Relaxed surfaces of K2CaSnSe4 (I-42m)

Miller indices refer to the conventional cell with roughly a = 8.0 Å, c = 7.3 Å. A slab's termination, or an adsorbate's site, needn't be the most stable one. Unless it was free, the lattice is the bulk crystal's, which may come from another functional.

A (110) slab (3 Ca, 6 K, 12 Se and 3 Sn atoms), relaxed in r2SCAN+rVV10:
24
Lattice="6.6946 0 0 -2.7892 6.0858 0 0 0 32.4628" pbc="T T F"
K -0.292 4.723 8.014
Se 0.801 1.42 8.561
Se 4.767 3.783 10.531
Sn 6.64 0.079 10.562
Se 1.342 5.806 10.599
Ca 2.06 2.945 10.682
Se 0.794 1.299 12.644
K 4.318 1.45 13.446
K -0.445 4.524 13.384
Se 2.784 4.296 14.208
Se 2.796 0.584 16.231
Se -0.604 2.773 16.231
Sn 1.936 2.99 16.231
Ca 3.897 6.028 16.231
Se 2.784 4.296 18.255
K 4.318 1.45 19.017
K -0.445 4.524 19.079
Se 0.794 1.299 19.819
Ca 2.06 2.945 21.781
Sn 6.64 0.079 21.901
Se 4.767 3.783 21.932
Se 1.342 5.806 21.864
Se 0.801 1.42 23.902
K -0.292 4.723 24.449

A (100) slab (3 Ca, 6 K, 12 Se and 3 Sn atoms), relaxed in r2SCAN+rVV10 with the first 8 atoms held:
24
Lattice="7.2311 0 0 0 7.9681 0 0 0 26.3876" pbc="T T F"
Se 1.558 2.554 11.764
Se 5.673 5.414 11.764
K 0 0 13.194
K 3.616 0 13.194
Sn 0 3.984 13.194
Ca 3.616 3.984 13.194
Se 5.673 2.554 14.624
Se 1.558 5.414 14.624
Se 2 1.423 7.824
Se 5.232 6.545 7.824
Sn 3.616 0 9.157
K 0 3.984 9.239
K 3.616 3.984 9.154
Ca 0 0 9.31
Se 5.146 1.492 10.598
Se 2.085 6.476 10.598
Se 2.085 1.492 15.79
Se 5.146 6.476 15.79
Ca 0 0 17.077
K 0 3.984 17.148
Sn 3.616 0 17.23
K 3.616 3.984 17.234
Se 5.232 1.423 18.563
Se 2 6.545 18.563

A (101) slab (6 Ca, 12 K, 24 Se and 6 Sn atoms), relaxed in r2SCAN+rVV10 with the first 24 atoms held:
48
Lattice="7.9681 0 0 0 10.7601 0 0 0 31.6244" pbc="T T F"
Se 5.414 2.962 12.572
Se 1.43 8.342 12.572
K 0 0.52 13.135
Ca 3.984 0.52 13.135
Ca 0 5.901 13.135
K 3.984 5.901 13.135
Se 1.43 3.459 13.698
Se 5.414 8.839 13.698
Se 2.554 0.196 15.62
Se 6.538 5.576 15.62
Sn 0 3.471 15.812
K 3.984 3.471 15.812
K 0 8.851 15.812
Sn 3.984 8.851 15.812
Se 6.538 1.365 16.005
Se 2.554 6.745 16.005
Se 1.43 3.483 17.927
Se 5.414 8.863 17.927
Ca 0 1.041 18.49
K 3.984 1.041 18.49
K 0 6.421 18.49
Ca 3.984 6.421 18.49
Se 5.414 3.979 19.053
Se 1.43 9.359 19.053
K 4.027 0.077 7.928
Se 4.94 3.167 8.282
Se 2.121 8.041 8.389
Ca 4.111 5.854 8.718
Se 6.8 10.34 9.893
K 7.756 2.885 10.047
Sn 0.298 8.324 10.23
Se 6.587 6.317 10.447
Sn 3.832 2.948 10.575
Se 2.3 4.963 10.597
Se 2.507 0.807 10.701
K 4.188 8.644 10.817
K 0.204 3.678 20.807
Se 6.491 0.755 20.923
Se 6.284 7.358 21.027
Sn 7.816 9.373 21.049
Se 2.603 6.004 21.177
Sn 4.282 3.997 21.394
K 3.772 9.437 21.577
Se 2.816 1.982 21.731
Ca 0.127 6.468 22.906
Se 6.105 4.28 23.235
Se 0.956 9.154 23.342
K 0.043 1.485 23.696

A (102) slab (7 Ca, 14 K, 28 Se and 7 Sn atoms), relaxed in r2SCAN+rVV10 with the first 22 atoms held:
56
Lattice="7.9681 0 0 0 17.5 0 0 0 27.0929" pbc="T T F"
Se 5.414 17.482 11.537
Sn 0 5.762 11.9
K 3.984 5.762 11.9
Ca 0 14.512 11.9
K 3.984 14.512 11.9
Se 5.414 11.542 12.263
Se 2.554 2.586 12.719
Se 6.538 3.816 12.728
Se 1.43 12.36 13.183
K 0 0.64 13.546
Sn 3.984 0.64 13.546
K 0 9.39 13.546
Ca 3.984 9.39 13.546
Se 1.43 6.42 13.91
Se 6.538 14.964 14.365
Se 2.554 16.194 14.374
Se 5.414 7.238 14.83
Ca 0 4.268 15.193
K 3.984 4.268 15.193
Sn 0 13.018 15.193
K 3.984 13.018 15.193
Se 5.414 1.298 15.556
Se 6.264 0.876 7.886
K 3.541 15.34 8.208
Se 5.252 9.589 8.285
K 2.741 7.343 8.376
Se 4.631 4.745 8.781
Ca 6.375 6.857 8.819
Se 6.369 14.272 9.442
K 2.726 2.205 9.505
Se 2.477 12.64 9.499
Sn 7.059 16.658 9.456
Se 0.69 4.987 9.557
Ca 6.429 2.984 9.944
K 7.832 10.824 10.068
Sn 3.987 10.757 10.223
Se 1.36 16.787 10.5
Se 2.459 8.914 11.166
Se 6.475 7.748 11.395
Se 6.475 11.032 15.697
Se 2.459 9.866 15.927
Se 1.36 1.993 16.593
Sn 3.987 8.023 16.87
K 7.832 7.956 17.025
Ca 6.429 15.797 17.149
Se 0.69 13.793 17.536
Sn 7.059 2.122 17.636
Se 2.477 6.14 17.594
K 2.726 16.575 17.588
Se 6.369 4.508 17.651
Ca 6.375 11.924 18.274
Se 4.631 14.035 18.312
K 2.741 11.437 18.717
Se 5.252 9.191 18.808
K 3.541 3.44 18.885
Se 6.264 0.404 19.207
